Relaxed structures from a DFT study of gaseous TeO2Br; name: bromodioxotellurium

They can include metastable forms and fragments. An ion may have rearranged or come apart. Learned potentials proposed many of the starting structures.

The neutral form of TeO2Br (1 Br, 2 O and 1 Te atoms, doublet), relaxed in ωB97X-D3(BJ):
4
pbc="F F F"
Te -0.336 0.057 -0.468
O 0.96 -0.99 -1.127
O 0.131 1.766 -0.199
Br -0.755 -0.833 1.793

The cation of TeO2Br (1 Br, 2 O and 1 Te atoms, charge +1, singlet), relaxed in ωB97X-D3(BJ):
4
pbc="F F F"
Te -0.811 -0.078 -0.487
O 1.057 -0.213 -0.856
O 0.651 1.145 -0.399
Br -0.897 -0.855 1.742

The anion of TeO2Br (1 Br, 2 O and 1 Te atoms, charge -1, singlet), relaxed in ωB97X-D3(BJ):
4
pbc="F F F"
Te 0.657 0.17 0.138
O 0.757 -0.917 -1.288
O -0.11 1.71 -0.38
Br -1.303 -0.964 1.53
